Relaxed structures from a DFT study of Cl on Se's site in free-standing monolayer 2H-MoSe2

They can include metastable forms and reference structures, such as a clean host or a free molecule. Learned potentials proposed many of the starting structures, and made any amorphous part.

A slab (ClMo36Se71, charge -1), relaxed in r2SCAN+rVV10:
108
Lattice="19.822 0 0 -9.911 17.1663 0 0 0 19" pbc="T T F"
Se 0.003 1.907 7.646
Se 6.6 1.909 7.836
Se 9.913 1.907 7.839
Se 13.227 1.909 7.837
Se 4.964 4.772 7.834
Se 8.262 4.766 7.843
Se 11.564 4.766 7.843
Se 14.862 4.772 7.835
Se -3.299 7.619 7.836
Se 0.002 7.605 7.832
Se 3.303 7.619 7.836
Se 6.609 7.63 7.843
Se 9.913 7.629 7.844
Se 13.218 7.63 7.843
Se -4.954 10.49 7.839
Se -1.649 10.483 7.838
Se 1.654 10.483 7.838
Se 4.958 10.49 7.839
Se 8.26 10.49 7.843
Se 11.566 10.49 7.843
Se 9.913 13.343 7.834
Se -6.612 13.358 7.836
Se -3.307 13.354 7.837
Se 0.002 13.351 7.834
Se 3.311 13.354 7.838
Se 6.617 13.358 7.837
Se -4.974 16.224 7.832
Se -1.655 16.215 7.837
Se 1.66 16.215 7.838
Se 4.978 16.224 7.833
Se 3.261 1.941 7.861
Se 16.565 1.941 7.862
Se -1.657 4.712 7.862
Se 1.661 4.712 7.861
Se -8.309 16.234 7.861
Se 8.313 16.234 7.862
Mo 3.289 0.01 9.488
Mo 6.596 0.001 9.492
Mo 9.913 0 9.492
Mo 13.23 0.001 9.493
Mo 16.538 0.01 9.488
Mo 0.002 0.192 9.487
Mo -1.483 2.764 9.487
Mo 1.488 2.765 9.487
Mo 4.97 2.886 9.497
Mo 8.258 2.855 9.496
Mo 11.569 2.854 9.497
Mo 14.856 2.886 9.498
Mo 0.002 5.701 9.488
Mo 3.334 5.719 9.498
Mo 6.61 5.722 9.498
Mo 9.913 5.72 9.499
Mo 13.216 5.722 9.499
Mo 16.492 5.72 9.498
Mo -4.946 8.582 9.496
Mo -1.645 8.57 9.492
Mo 1.649 8.57 9.492
Mo 4.951 8.582 9.496
Mo 8.26 8.583 9.499
Mo 11.566 8.583 9.499
Mo -6.602 11.45 9.496
Mo -3.302 11.443 9.492
Mo 0.002 11.443 9.491
Mo 3.306 11.443 9.493
Mo 6.606 11.45 9.496
Mo 9.913 11.443 9.499
Mo -4.961 14.315 9.492
Mo -1.651 14.305 9.49
Mo 1.655 14.305 9.491
Mo 4.965 14.315 9.493
Mo 8.277 14.281 9.498
Mo 11.549 14.281 9.498
Se 3.268 1.921 11.136
Se 16.559 1.921 11.137
Se -1.643 4.727 11.136
Se 1.647 4.728 11.136
Se 0.002 7.603 11.148
Se -1.647 10.484 11.145
Se 1.652 10.484 11.145
Se -3.305 13.356 11.145
Se 0.002 13.351 11.146
Se 3.309 13.356 11.146
Se -8.289 16.239 11.136
Se -4.976 16.225 11.148
Se -1.656 16.213 11.145
Se 1.66 16.213 11.146
Se 4.98 16.225 11.149
Se 8.293 16.238 11.136
Se 6.601 1.904 11.155
Se 9.913 1.903 11.151
Se 13.226 1.904 11.156
Se 4.964 4.771 11.163
Se 8.261 4.764 11.154
Se 11.565 4.764 11.154
Se 14.863 4.771 11.164
Se -3.295 7.623 11.155
Se 3.299 7.622 11.155
Se 6.606 7.631 11.154
Se 9.913 7.629 11.155
Se 13.22 7.631 11.154
Se -4.95 10.492 11.151
Se 4.955 10.491 11.151
Se 8.258 10.491 11.154
Se 11.568 10.492 11.154
Se 9.913 13.344 11.164
Se -6.607 13.36 11.155
Se 6.611 13.36 11.155
Cl 0.003 1.908 11.354

A slab (ClMo36Se71, charge -1), relaxed in r2SCAN+rVV10:
108
Lattice="19.822 0 0 -9.911 17.1663 0 0 0 19" pbc="T T F"
Se 0.011 1.896 7.732
Se 9.904 1.905 7.743
Se 13.198 1.902 7.718
Se 16.484 1.898 7.664
Se -1.665 4.81 7.656
Se 11.551 4.769 7.734
Se 14.855 4.775 7.709
Se -3.309 7.649 7.717
Se 0.009 7.629 7.734
Se 13.207 7.639 7.733
Se -4.958 10.499 7.742
Se -1.648 10.497 7.738
Se -3.305 13.357 7.748
Se 0.003 13.351 7.745
Se -1.656 16.212 7.749
Se 1.651 16.207 7.739
Se 4.964 16.207 7.737
Se 3.269 1.923 7.805
Se 6.602 1.903 7.755
Se 1.654 4.716 7.78
Se 4.947 4.76 7.767
Se 8.248 4.767 7.757
Se 3.298 7.605 7.769
Se 6.601 7.626 7.764
Se 9.903 7.633 7.752
Se 1.658 10.49 7.751
Se 4.958 10.488 7.763
Se 8.258 10.496 7.764
Se 11.558 10.499 7.756
Se 3.31 13.348 7.752
Se -6.608 13.358 7.755
Se 6.625 13.366 7.77
Se 9.913 13.36 7.767
Se -8.287 16.232 7.802
Se -4.964 16.218 7.76
Se 8.305 16.233 7.782
Mo 18.142 2.892 9.23
Mo 13.216 0.002 9.386
Mo 16.522 0.024 9.38
Mo 4.975 2.861 9.427
Mo 8.26 2.854 9.409
Mo 11.563 2.859 9.389
Mo 14.861 2.856 9.353
Mo -3.302 5.731 9.353
Mo -0.027 5.71 9.374
Mo 3.304 5.698 9.433
Mo 6.601 5.718 9.42
Mo 9.909 5.721 9.403
Mo 13.211 5.724 9.379
Mo -4.955 8.584 9.388
Mo -1.653 8.583 9.384
Mo 1.644 8.583 9.407
Mo 4.95 8.578 9.419
Mo 8.257 8.584 9.416
Mo 11.562 8.584 9.403
Mo -6.602 11.446 9.408
Mo -3.301 11.444 9.398
Mo 0.002 11.444 9.401
Mo 3.303 11.445 9.413
Mo 6.609 11.449 9.419
Mo 9.911 11.449 9.42
Mo -8.251 14.289 9.427
Mo -4.952 14.306 9.413
Mo -1.648 14.304 9.403
Mo 1.654 14.305 9.402
Mo 4.953 14.313 9.409
Mo 8.28 14.314 9.434
Mo -6.6 17.161 9.435
Mo -3.302 17.163 9.413
Mo 0.003 17.164 9.4
Mo 0.014 0.068 9.475
Mo 1.586 2.811 9.475
Se 13.233 1.913 11.038
Se 16.577 1.947 10.996
Se -1.655 4.708 11.002
Se 11.573 4.766 11.047
Se 14.878 4.762 11.011
Se -3.299 7.613 11.036
Se -0.017 7.608 11.042
Se 13.222 7.621 11.047
Se 4.967 16.238 11.046
Se 3.323 1.905 11.084
Se 6.624 1.898 11.078
Se 9.923 1.905 11.056
Se 1.608 4.767 11.075
Se 4.957 4.762 11.089
Se 8.265 4.764 11.065
Se 3.289 7.623 11.07
Se 6.605 7.628 11.074
Se 9.916 7.626 11.063
Se -4.948 10.482 11.055
Se -1.652 10.48 11.051
Se 1.645 10.49 11.066
Se 4.952 10.491 11.072
Se 8.259 10.491 11.075
Se 11.569 10.486 11.065
Se -6.591 13.341 11.077
Se -3.296 13.346 11.061
Se 9.918 13.35 11.09
Se 0.003 13.35 11.059
Se 3.302 13.358 11.067
Se 6.606 13.364 11.072
Se -8.243 16.193 11.086
Se -4.944 16.206 11.08
Se -1.642 16.209 11.061
Se 1.662 16.218 11.052
Se 8.242 16.245 11.078
Cl 0.268 1.743 11.344

A slab (ClMo36Se71, charge -1, net moment 2 μB), relaxed in HSE06:
108
Lattice="19.6876 0 0 -9.8438 17.05 0 0 0 19" pbc="T T F"
Se 3.312 1.867 7.752
Se 6.571 1.883 7.796
Se 9.849 1.89 7.808
Se 13.136 1.895 7.82
Se 16.427 1.91 7.838
Se 0.002 1.969 7.775
Se -1.657 4.731 7.834
Se 4.921 4.737 7.787
Se 8.207 4.731 7.801
Se 11.489 4.733 7.815
Se 14.769 4.737 7.824
Se 1.638 4.796 7.755
Se -3.28 7.578 7.824
Se -0.009 7.59 7.808
Se 3.283 7.602 7.789
Se 6.563 7.58 7.8
Se 9.847 7.576 7.812
Se 13.13 7.574 7.821
Se -4.915 10.413 7.82
Se -1.64 10.423 7.816
Se 1.64 10.429 7.807
Se 4.923 10.427 7.805
Se 8.203 10.416 7.814
Se 11.494 10.411 7.821
Se -6.55 13.243 7.802
Se 9.841 13.241 7.822
Se -3.281 13.258 7.819
Se 0.002 13.263 7.812
Se 3.287 13.268 7.813
Se 6.563 13.261 7.808
Se -4.941 16.089 7.811
Se -1.643 16.098 7.809
Se 1.647 16.104 7.813
Se 4.939 16.109 7.819
Se -8.281 16.094 7.871
Se 8.248 16.113 7.863
Mo 1.699 2.881 9.342
Mo 4.921 2.832 9.43
Mo 3.281 5.707 9.426
Mo 6.56 5.68 9.442
Mo 4.92 8.529 9.449
Mo 13.13 -0.002 9.466
Mo 16.409 0.008 9.478
Mo -0.027 0.164 9.497
Mo 8.203 2.837 9.451
Mo 11.485 2.838 9.462
Mo 14.767 2.848 9.477
Mo -1.629 2.854 9.496
Mo -0.012 5.698 9.456
Mo 9.841 5.678 9.458
Mo 13.125 5.68 9.471
Mo 16.4 5.69 9.481
Mo -4.918 8.523 9.472
Mo -1.637 8.533 9.468
Mo 1.643 8.532 9.452
Mo 8.199 8.518 9.457
Mo 11.487 8.517 9.467
Mo 9.846 11.347 9.468
Mo -6.547 11.361 9.471
Mo -3.276 11.364 9.469
Mo 0.002 11.371 9.462
Mo 3.282 11.369 9.458
Mo 6.555 11.368 9.461
Mo 11.507 14.128 9.475
Mo -4.925 14.199 9.467
Mo -1.637 14.208 9.462
Mo 1.642 14.21 9.461
Mo 4.928 14.209 9.466
Mo 8.199 14.158 9.474
Mo -6.576 17.046 9.456
Mo -3.287 17.044 9.453
Mo -0.001 17.048 9.458
Se 3.253 1.902 11.075
Se 6.549 1.894 11.093
Se 9.837 1.892 11.106
Se 13.121 1.891 11.115
Se 16.396 1.897 11.128
Se 1.65 4.723 11.064
Se 4.909 4.731 11.076
Se 8.192 4.731 11.099
Se 11.477 4.732 11.112
Se 14.76 4.739 11.129
Se -1.637 4.762 11.122
Se -3.277 7.588 11.123
Se 0.008 7.585 11.11
Se 3.282 7.577 11.097
Se 6.555 7.568 11.098
Se 9.838 7.571 11.109
Se 13.125 7.575 11.119
Se -4.913 10.415 11.122
Se -1.633 10.425 11.118
Se 1.644 10.421 11.107
Se 4.919 10.416 11.107
Se 8.196 10.407 11.11
Se 11.491 10.408 11.117
Se -6.541 13.244 11.142
Se 9.84 13.233 11.125
Se -3.277 13.264 11.114
Se 0.003 13.264 11.112
Se 3.283 13.262 11.109
Se 6.554 13.25 11.126
Se -8.239 16.097 11.093
Se -4.939 16.106 11.105
Se -1.648 16.105 11.107
Se 1.64 16.103 11.11
Se 4.928 16.103 11.12
Se 8.213 16.088 11.114
Cl -0.144 1.902 11.248

A slab (ClMo36Se71, charge -1), relaxed in HSE06:
108
Lattice="19.6876 0 0 -9.8438 17.05 0 0 0 19" pbc="T T F"
Se 0 1.897 7.656
Se 6.55 1.898 7.839
Se 9.844 1.895 7.84
Se 13.137 1.898 7.839
Se 4.929 4.74 7.837
Se 8.204 4.734 7.844
Se 11.484 4.734 7.844
Se 14.759 4.739 7.837
Se -3.279 7.565 7.839
Se 0 7.553 7.834
Se 3.279 7.565 7.839
Se 6.562 7.578 7.844
Se 9.844 7.577 7.844
Se 13.126 7.578 7.844
Se -4.923 10.418 7.84
Se -1.641 10.411 7.839
Se 1.641 10.411 7.839
Se 4.923 10.418 7.839
Se 8.201 10.419 7.844
Se 11.486 10.419 7.844
Se -6.572 13.269 7.839
Se -3.288 13.264 7.839
Se 0 13.261 7.834
Se 3.288 13.264 7.839
Se 6.571 13.269 7.839
Se 9.844 13.251 7.837
Se -4.943 16.114 7.834
Se -1.647 16.106 7.839
Se 1.647 16.106 7.839
Se 4.943 16.114 7.834
Se 3.232 1.929 7.867
Se 16.454 1.928 7.866
Se -1.646 4.677 7.867
Se 1.646 4.677 7.868
Se -8.259 16.127 7.868
Se 8.258 16.127 7.868
Mo 3.266 0.008 9.486
Mo 6.548 0.001 9.487
Mo 9.844 0.001 9.486
Mo 13.139 0.001 9.487
Mo 16.421 0.008 9.486
Mo -0.001 0.197 9.488
Mo -1.476 2.745 9.488
Mo 1.473 2.745 9.489
Mo 8.2 2.836 9.49
Mo 11.488 2.836 9.49
Mo 4.933 2.87 9.494
Mo 14.755 2.869 9.495
Mo 0 5.666 9.486
Mo 3.312 5.679 9.495
Mo 6.564 5.684 9.493
Mo 9.844 5.682 9.492
Mo 13.124 5.684 9.493
Mo 16.377 5.679 9.494
Mo -4.916 8.524 9.49
Mo -1.635 8.512 9.487
Mo 1.635 8.512 9.487
Mo 4.916 8.524 9.49
Mo 8.202 8.525 9.492
Mo 11.485 8.525 9.492
Mo -6.56 11.372 9.49
Mo -3.283 11.365 9.486
Mo 0 11.365 9.484
Mo 3.283 11.365 9.486
Mo 6.559 11.371 9.49
Mo 9.844 11.363 9.493
Mo -4.93 14.219 9.487
Mo -1.642 14.209 9.484
Mo 1.641 14.208 9.484
Mo 4.93 14.219 9.487
Mo 8.222 14.182 9.494
Mo 11.466 14.182 9.494
Se 3.244 1.907 11.128
Se 6.553 1.892 11.142
Se 9.844 1.891 11.138
Se 13.134 1.892 11.142
Se 16.444 1.906 11.129
Se -1.633 4.697 11.128
Se 1.634 4.697 11.127
Se 8.204 4.732 11.141
Se 11.483 4.732 11.141
Se -3.275 7.571 11.143
Se 0 7.554 11.138
Se 3.275 7.571 11.143
Se 6.56 7.58 11.141
Se 9.844 7.577 11.141
Se 13.128 7.58 11.141
Se -4.919 10.421 11.138
Se -1.639 10.413 11.132
Se 1.639 10.413 11.132
Se 4.919 10.42 11.138
Se 8.199 10.419 11.141
Se 11.488 10.419 11.141
Se -6.565 13.269 11.143
Se -3.285 13.265 11.132
Se 0 13.261 11.132
Se 3.285 13.265 11.132
Se 6.565 13.269 11.143
Se -8.235 16.129 11.126
Se -4.943 16.114 11.138
Se -1.647 16.103 11.132
Se 1.646 16.103 11.132
Se 4.943 16.114 11.138
Se 8.234 16.128 11.127
Se 4.93 4.74 11.153
Se 14.757 4.741 11.153
Se 9.844 13.25 11.153
Cl 0.003 1.896 11.344

A slab (ClMo36Se71, charge -1), relaxed in HSE06:
108
Lattice="19.6876 0 0 -9.8438 17.05 0 0 0 19" pbc="T T F"
Se 3.348 1.901 7.82
Se 16.36 1.876 7.823
Se -3.28 7.571 7.85
Se 0.002 7.579 7.844
Se 3.286 7.577 7.85
Se -4.923 10.424 7.849
Se -1.642 10.415 7.848
Se 1.639 10.415 7.848
Se 4.919 10.417 7.849
Se 8.204 10.428 7.848
Se -6.565 13.28 7.846
Se -3.28 13.26 7.85
Se -0.003 13.253 7.848
Se 3.27 13.251 7.847
Se -4.899 16.102 7.843
Se -1.632 16.096 7.849
Se 1.631 16.092 7.848
Se 8.151 16.079 7.812
Se 0.009 1.914 7.881
Se 6.59 1.891 7.855
Se 9.85 1.89 7.851
Se 13.112 1.887 7.853
Se -1.632 4.719 7.864
Se 1.656 4.74 7.851
Se 4.942 4.74 7.855
Se 8.214 4.739 7.852
Se 11.487 4.737 7.852
Se 14.765 4.727 7.856
Se 6.57 7.583 7.852
Se 9.849 7.585 7.851
Se 13.127 7.579 7.851
Se 11.483 10.432 7.85
Se 6.549 13.254 7.851
Se 9.839 13.285 7.855
Se 4.894 16.089 7.852
Se -8.207 16.159 7.873
Mo 3.355 0.043 9.504
Mo 1.79 2.835 9.487
Mo 4.956 2.839 9.507
Mo 8.222 2.843 9.503
Mo 11.481 2.841 9.502
Mo 14.752 2.821 9.507
Mo 17.937 2.792 9.491
Mo 0.017 5.702 9.5
Mo 3.297 5.689 9.5
Mo 6.579 5.69 9.501
Mo 9.851 5.689 9.501
Mo 13.125 5.682 9.501
Mo 16.401 5.68 9.5
Mo -4.921 8.528 9.497
Mo -1.638 8.523 9.498
Mo 1.64 8.526 9.499
Mo 4.925 8.528 9.499
Mo 8.209 8.535 9.499
Mo 11.488 8.534 9.498
Mo -6.562 11.38 9.496
Mo -3.28 11.365 9.497
Mo -0.002 11.361 9.499
Mo 3.276 11.362 9.499
Mo 6.558 11.363 9.499
Mo 9.84 11.381 9.498
Mo -8.199 14.227 9.493
Mo -4.917 14.212 9.498
Mo -1.637 14.203 9.5
Mo 1.634 14.199 9.5
Mo 4.903 14.195 9.5
Mo 8.176 14.219 9.503
Mo -3.26 17.039 9.503
Mo 0.002 17.042 9.502
Mo 3.26 17.04 9.501
Mo 6.53 17.039 9.501
Mo 9.711 17.006 9.478
Cl 0.022 1.942 11.068
Se -1.642 4.717 11.127
Se 1.662 4.737 11.14
Se 4.941 4.744 11.15
Se 14.764 4.731 11.148
Se -3.281 7.575 11.146
Se 3.286 7.58 11.148
Se 6.569 7.585 11.148
Se 9.85 7.587 11.148
Se 13.128 7.582 11.147
Se -4.925 10.425 11.145
Se -1.643 10.415 11.148
Se 1.638 10.415 11.149
Se 4.919 10.417 11.149
Se 8.206 10.429 11.149
Se 11.484 10.434 11.144
Se -6.568 13.279 11.145
Se -3.281 13.258 11.147
Se 6.549 13.253 11.15
Se 9.844 13.284 11.14
Se 4.895 16.088 11.149
Se -8.226 16.152 11.102
Se 3.347 1.893 11.188
Se 6.593 1.889 11.152
Se 9.85 1.889 11.153
Se 13.109 1.885 11.154
Se 16.36 1.861 11.185
Se 8.215 4.741 11.151
Se 11.487 4.738 11.151
Se 0.002 7.58 11.154
Se -0.003 13.252 11.15
Se 3.27 13.25 11.152
Se -4.898 16.097 11.161
Se -1.631 16.093 11.155
Se 1.632 16.09 11.154
Se 8.144 16.091 11.186

A slab (ClMo36Se71, charge -2, net moment 1 μB), relaxed in r2SCAN+rVV10:
108
Lattice="19.822 0 0 -9.911 17.1663 0 0 0 19" pbc="T T F"
Se 0.039 1.932 7.561
Se 3.337 1.89 7.649
Se 6.621 1.898 7.707
Se 9.922 1.903 7.728
Se 13.23 1.904 7.733
Se 1.65 4.8 7.657
Se 4.96 4.771 7.694
Se 8.265 4.766 7.72
Se 11.568 4.767 7.738
Se 14.862 4.773 7.739
Se -3.302 7.628 7.73
Se -0.016 7.617 7.721
Se 3.301 7.645 7.708
Se 6.607 7.636 7.721
Se 9.914 7.632 7.736
Se 13.22 7.635 7.743
Se -4.952 10.493 7.74
Se -1.653 10.488 7.737
Se 1.648 10.493 7.727
Se 4.956 10.501 7.729
Se 8.259 10.496 7.74
Se 11.569 10.494 7.744
Se 9.913 13.346 7.742
Se -6.61 13.356 7.732
Se -3.305 13.35 7.736
Se 0.003 13.352 7.731
Se 3.312 13.36 7.737
Se 6.611 13.365 7.733
Se -4.969 16.203 7.719
Se -1.648 16.207 7.725
Se 1.665 16.213 7.736
Se 4.99 16.23 7.745
Se 16.574 1.943 7.792
Se -1.677 4.675 7.796
Se -8.347 16.239 7.794
Se 8.331 16.247 7.803
Mo 1.658 2.847 9.226
Mo 4.957 2.859 9.341
Mo 3.304 5.725 9.341
Mo 3.298 0.014 9.363
Mo 13.227 0.001 9.396
Mo 16.534 0.011 9.416
Mo -0.015 0.259 9.438
Mo -1.462 2.707 9.433
Mo 8.259 2.855 9.374
Mo 11.57 2.851 9.39
Mo 14.836 2.89 9.404
Mo 0.002 5.706 9.367
Mo 6.604 5.719 9.365
Mo 9.907 5.719 9.386
Mo 13.213 5.728 9.397
Mo 16.479 5.745 9.402
Mo -4.943 8.59 9.398
Mo -1.652 8.576 9.39
Mo 1.644 8.578 9.374
Mo 4.949 8.585 9.376
Mo 8.254 8.581 9.387
Mo 11.565 8.585 9.396
Mo -3.301 11.445 9.394
Mo 0.001 11.446 9.387
Mo 3.301 11.444 9.386
Mo 9.914 11.441 9.399
Mo -6.596 11.453 9.398
Mo 6.599 11.454 9.393
Mo -4.959 14.308 9.389
Mo -1.648 14.304 9.386
Mo 1.652 14.305 9.389
Mo 4.964 14.313 9.398
Mo 8.266 14.26 9.406
Mo 11.562 14.262 9.404
Mo -3.309 17.162 9.371
Mo 0.001 17.164 9.384
Se 3.254 1.926 10.985
Se 6.588 1.908 11.02
Se 9.906 1.905 11.038
Se -1.647 4.715 11.017
Se 1.645 4.705 10.976
Se 4.94 4.759 11.003
Se 8.246 4.763 11.03
Se 11.557 4.765 11.045
Se 0.003 7.601 11.033
Se 3.294 7.61 11.022
Se 6.596 7.62 11.031
Se 9.906 7.626 11.044
Se -1.645 10.486 11.046
Se 1.65 10.48 11.038
Se 4.949 10.485 11.04
Se 8.252 10.486 11.046
Se -3.302 13.358 11.045
Se 0.001 13.351 11.045
Se 3.304 13.352 11.044
Se -8.291 16.248 11.021
Se -4.975 16.23 11.03
Se -1.659 16.216 11.036
Se 1.654 16.213 11.043
Se 13.215 1.903 11.06
Se 16.523 1.926 11.062
Se 14.856 4.777 11.064
Se -3.295 7.636 11.065
Se 13.217 7.635 11.052
Se -4.949 10.495 11.054
Se 11.569 10.49 11.052
Se 9.914 13.34 11.067
Se -6.597 13.358 11.064
Se 6.602 13.353 11.065
Se 4.973 16.222 11.061
Se 8.29 16.213 11.055
Cl -0.156 1.824 11.439

A slab (ClMo36Se71, charge -2, net moment 1 μB), relaxed in r2SCAN+rVV10:
108
Lattice="19.822 0 0 -9.911 17.1663 0 0 0 19" pbc="T T F"
Se 3.338 1.891 7.814
Se 9.913 1.908 7.848
Se 16.49 1.919 7.827
Se -1.673 4.794 7.827
Se 8.256 4.769 7.849
Se 11.558 4.773 7.849
Se -0.003 7.635 7.843
Se 3.299 7.624 7.845
Se 6.604 7.627 7.848
Se 13.211 7.636 7.85
Se -4.952 10.494 7.849
Se -1.65 10.495 7.848
Se 1.653 10.49 7.847
Se 4.957 10.492 7.848
Se 8.262 10.499 7.848
Se 11.563 10.497 7.849
Se -3.294 13.349 7.846
Se 0.006 13.351 7.848
Se 3.307 13.355 7.847
Se 6.613 13.363 7.845
Se 9.919 13.365 7.849
Se -8.225 16.195 7.815
Se -4.937 16.205 7.847
Se -1.642 16.21 7.846
Se 1.652 16.214 7.848
Se 4.952 16.217 7.842
Se -0.018 1.92 7.872
Se 6.614 1.904 7.852
Se 13.208 1.912 7.852
Se 1.631 4.752 7.858
Se 4.949 4.759 7.85
Se 14.857 4.777 7.854
Se -3.308 7.638 7.852
Se 9.908 7.634 7.851
Se -6.598 13.351 7.852
Se 8.266 16.243 7.858
Mo 9.912 0.001 9.504
Mo 16.485 0.035 9.501
Mo 1.741 2.806 9.477
Mo 4.952 2.844 9.506
Mo 8.265 2.861 9.504
Mo 11.556 2.866 9.504
Mo 14.861 2.863 9.506
Mo 18.075 2.923 9.483
Mo -3.305 5.732 9.507
Mo -0.045 5.739 9.502
Mo 3.301 5.717 9.498
Mo 6.601 5.718 9.502
Mo 9.907 5.724 9.504
Mo 13.204 5.732 9.505
Mo -4.961 8.591 9.504
Mo -1.646 8.591 9.503
Mo 1.647 8.583 9.5
Mo 4.954 8.581 9.5
Mo 8.254 8.589 9.502
Mo 11.562 8.59 9.504
Mo -6.601 11.444 9.504
Mo -3.301 11.448 9.504
Mo 0.005 11.445 9.502
Mo 3.303 11.448 9.5
Mo 6.611 11.451 9.5
Mo 9.914 11.455 9.502
Mo -8.244 14.32 9.506
Mo -4.938 14.301 9.502
Mo -1.647 14.305 9.503
Mo 1.657 14.306 9.502
Mo 4.956 14.314 9.5
Mo 8.266 14.313 9.498
Mo -9.817 17.12 9.479
Mo -6.594 17.161 9.5
Mo -3.289 17.158 9.502
Mo 3.304 17.162 9.503
Cl -0.037 1.929 11.121
Se 1.639 4.738 11.121
Se 8.281 16.242 11.121
Se 3.329 1.881 11.186
Se 6.614 1.902 11.156
Se 9.912 1.907 11.159
Se 13.207 1.909 11.156
Se 16.497 1.918 11.17
Se -1.67 4.789 11.172
Se 4.947 4.762 11.153
Se 8.254 4.77 11.157
Se 11.557 4.773 11.159
Se 14.856 4.777 11.156
Se -3.307 7.641 11.157
Se -0.001 7.635 11.16
Se 3.299 7.624 11.153
Se 6.602 7.629 11.154
Se 9.907 7.635 11.155
Se 13.211 7.637 11.159
Se -4.952 10.494 11.159
Se -1.648 10.495 11.158
Se 1.655 10.49 11.155
Se 4.958 10.492 11.151
Se 8.26 10.5 11.154
Se 11.561 10.498 11.157
Se -6.597 13.352 11.156
Se -3.294 13.35 11.16
Se 0.007 13.351 11.156
Se 3.309 13.354 11.154
Se 6.612 13.363 11.152
Se 9.915 13.365 11.153
Se -8.22 16.208 11.186
Se -4.94 16.207 11.155
Se -1.643 16.21 11.16
Se 1.653 16.212 11.158
Se 4.954 16.216 11.159

A slab (ClMo36Se71, charge -2, net moment 1 μB), relaxed in r2SCAN+rVV10:
108
Lattice="19.822 0 0 -9.911 17.1663 0 0 0 19" pbc="T T F"
Se 0.036 1.887 7.521
Se 3.313 1.913 7.599
Se 6.617 1.901 7.629
Se 9.917 1.903 7.649
Se 13.225 1.906 7.65
Se 1.65 4.781 7.602
Se 4.957 4.769 7.626
Se 8.263 4.765 7.645
Se -0.012 7.612 7.647
Se 3.298 7.634 7.635
Se 6.606 7.631 7.641
Se 9.914 7.628 7.65
Se -4.948 10.487 7.649
Se 1.648 10.488 7.644
Se 4.952 10.493 7.641
Se 8.257 10.491 7.641
Se 11.568 10.489 7.645
Se -6.597 13.346 7.629
Se -3.297 13.348 7.642
Se 0.003 13.35 7.645
Se 9.911 13.35 7.626
Se 3.304 13.356 7.644
Se 6.6 13.354 7.635
Se -8.259 16.201 7.599
Se -4.952 16.21 7.625
Se -1.646 16.209 7.642
Se 4.965 16.232 7.647
Se 8.248 16.208 7.602
Se 16.598 1.965 7.735
Se -1.662 4.67 7.735
Se 11.566 4.763 7.659
Se 14.862 4.771 7.659
Se -3.297 7.621 7.65
Se 13.221 7.63 7.659
Se -1.65 10.484 7.652
Se 1.658 16.214 7.652
Mo 19.8 0.029 9.199
Mo 1.616 2.867 9.198
Mo 3.299 0.002 9.266
Mo 13.22 0.001 9.31
Mo 11.565 2.847 9.311
Mo 4.962 2.86 9.272
Mo 8.257 2.853 9.298
Mo 14.826 2.89 9.326
Mo 0.013 5.711 9.305
Mo 3.303 5.72 9.278
Mo 6.604 5.721 9.291
Mo 9.908 5.72 9.306
Mo 13.212 5.723 9.317
Mo 16.473 5.743 9.326
Mo -4.942 8.588 9.311
Mo -1.65 8.578 9.31
Mo 1.645 8.579 9.298
Mo 4.95 8.584 9.295
Mo 8.257 8.585 9.299
Mo 11.563 8.587 9.306
Mo -6.602 11.45 9.298
Mo -3.301 11.447 9.304
Mo 0.002 11.445 9.303
Mo 3.302 11.445 9.299
Mo 6.604 11.449 9.295
Mo 9.911 11.448 9.291
Mo -8.255 14.299 9.272
Mo -4.952 14.308 9.29
Mo -1.649 14.304 9.3
Mo 1.652 14.303 9.303
Mo 4.956 14.313 9.298
Mo 8.261 14.307 9.278
Mo -3.305 17.162 9.29
Mo -0.001 17.162 9.304
Mo 6.624 17.16 9.305
Mo -1.413 2.724 9.393
Se 3.249 1.919 10.9
Se 6.59 1.902 10.946
Se 1.646 4.729 10.939
Se 4.944 4.757 10.936
Se 3.297 7.615 10.947
Se -6.612 13.369 10.946
Se 6.617 13.365 10.947
Se 9.915 13.366 10.936
Se -4.975 16.224 10.937
Se 8.29 16.237 10.939
Se -8.296 16.254 10.901
Se 9.903 1.902 10.961
Se 13.211 1.897 10.983
Se 16.546 1.919 10.955
Se -1.648 4.738 10.955
Se 8.249 4.764 10.953
Se 11.555 4.764 10.965
Se 14.856 4.775 10.988
Se -3.297 7.638 10.983
Se 0.004 7.611 10.961
Se 6.601 7.626 10.95
Se 9.907 7.632 10.958
Se 13.215 7.638 10.965
Se -4.955 10.5 10.961
Se -1.648 10.491 10.96
Se 1.653 10.485 10.955
Se 4.955 10.491 10.952
Se 8.259 10.498 10.95
Se 11.562 10.502 10.953
Se -3.307 13.359 10.955
Se 0.001 13.351 10.959
Se 3.309 13.354 10.955
Se -1.659 16.212 10.955
Se 1.654 16.209 10.96
Se 4.974 16.219 10.961
Cl -0.146 1.991 11.479
